Relaxed structures: LaBiTe

One point defect at a time was put into LaBiTe: Bi-on-Te antisite; Bi vacancy. The perfect cell has 24 atoms. Its lattice was held, and the atoms relaxed.

A neutral Bi-on-Te antisite in LaBiTe (Pnma), 24-atom cell, relaxed in r2SCAN:
24
Lattice="0 -8.9212 0 8.1679 -4.4606 0 0 4.4606 10.9796" pbc="T T T"
Bi 3.169 -10.033 0.511
Bi 3.169 -5.579 0.511
La 6.472 -10.04 1.673
La 6.472 -5.572 1.673
Te 0.75 -3.345 1.75
Te 0.752 -7.806 1.778
Bi 4.877 -7.806 3.635
Te 4.819 -3.345 3.73
La 2.354 -5.568 3.818
La 2.354 -1.123 3.818
Bi 7.18 -9.964 4.993
Bi 7.18 -5.649 4.993
Bi 0.857 1.115 5.938
Bi 0.897 -3.345 5.986
La 5.819 -3.345 7.194
La 5.813 -7.806 7.254
Te 3.365 -5.581 7.266
Te 3.365 -1.11 7.266
Te 7.465 -5.57 9.22
Te 7.465 -1.121 9.22
La 1.737 -3.345 9.278
La 1.733 1.115 9.251
Bi 4.988 -3.345 10.496
Bi 4.965 1.115 10.507

A neutral Bi-on-Te antisite in LaBiTe (Pnma), 24-atom cell, relaxed in PBEsol:
24
Lattice="0 -8.8024 0 8.0005 -4.4012 0 0 4.4012 10.7959" pbc="T T T"
Bi 3.085 -9.902 0.521
Bi 3.085 -5.502 0.521
La 6.357 -9.915 1.619
La 6.357 -5.49 1.619
Te 0.763 -7.702 1.779
Te 0.752 -3.301 1.755
Bi 4.78 -7.702 3.547
Te 4.745 -3.301 3.628
La 2.316 -5.491 3.778
La 2.316 -1.111 3.778
Bi 7.017 -9.841 4.891
Bi 7.017 -5.563 4.891
Bi 0.9 -3.301 5.908
Bi 0.869 1.1 5.862
La 5.684 -3.301 7.048
La 5.676 -7.702 7.1
Te 3.273 -5.504 7.177
Te 3.273 -1.098 7.177
Te 7.285 -5.496 9.031
Te 7.285 -1.106 9.031
La 1.683 1.1 9.121
La 1.687 -3.301 9.15
Bi 4.914 -3.301 10.308
Bi 4.89 1.1 10.309

A neutral Bi vacancy in LaBiTe (Pnma), 24-atom cell, relaxed in r2SCAN:
23
Lattice="0 -8.9212 0 8.1679 -4.4606 0 0 4.4606 10.9796" pbc="T T T"
Bi 3.333 -10.228 0.387
Bi 3.333 -5.384 0.387
La 6.404 -10.001 1.691
Te 0.685 -7.806 1.738
La 6.404 -5.611 1.691
Te 0.697 -3.345 1.732
Te 4.788 -7.806 3.723
La 2.331 -5.584 3.692
Te 4.796 -3.345 3.691
La 2.331 -1.107 3.692
Bi 7.253 -10.026 5.011
Bi 7.253 -5.586 5.011
Bi 0.929 -3.345 5.991
Bi 0.917 1.115 5.966
La 5.81 -3.345 7.233
La 5.862 -7.806 7.278
Te 3.385 -5.613 7.303
Te 3.385 -1.078 7.303
Te 7.392 -5.625 9.292
Te 7.392 -1.066 9.292
La 1.664 1.115 9.302
La 1.733 -3.345 9.369
Bi 4.92 -3.345 10.501

A neutral Bi vacancy in LaBiTe (Pnma), 24-atom cell, relaxed in PBEsol:
23
Lattice="0 -8.8024 0 8.0005 -4.4012 0 0 4.4012 10.7959" pbc="T T T"
Bi 3.245 -10.109 0.388
Bi 3.245 -5.296 0.388
La 6.294 -9.88 1.638
La 6.294 -5.525 1.638
Te 0.727 -7.702 1.733
Te 0.713 -3.301 1.727
Te 4.723 -7.702 3.64
Te 4.726 -3.301 3.61
La 2.299 -5.507 3.662
La 2.299 -1.095 3.662
Bi 7.069 -9.887 4.912
Bi 7.069 -5.517 4.912
Bi 0.926 -3.301 5.908
Bi 0.914 1.1 5.869
La 5.68 -3.301 7.088
La 5.716 -7.702 7.166
Te 3.28 -5.53 7.194
Te 3.28 -1.072 7.194
Te 7.223 -5.538 9.115
Te 7.223 -1.064 9.115
La 1.614 1.1 9.149
La 1.686 -3.301 9.224
Bi 4.844 -3.301 10.316
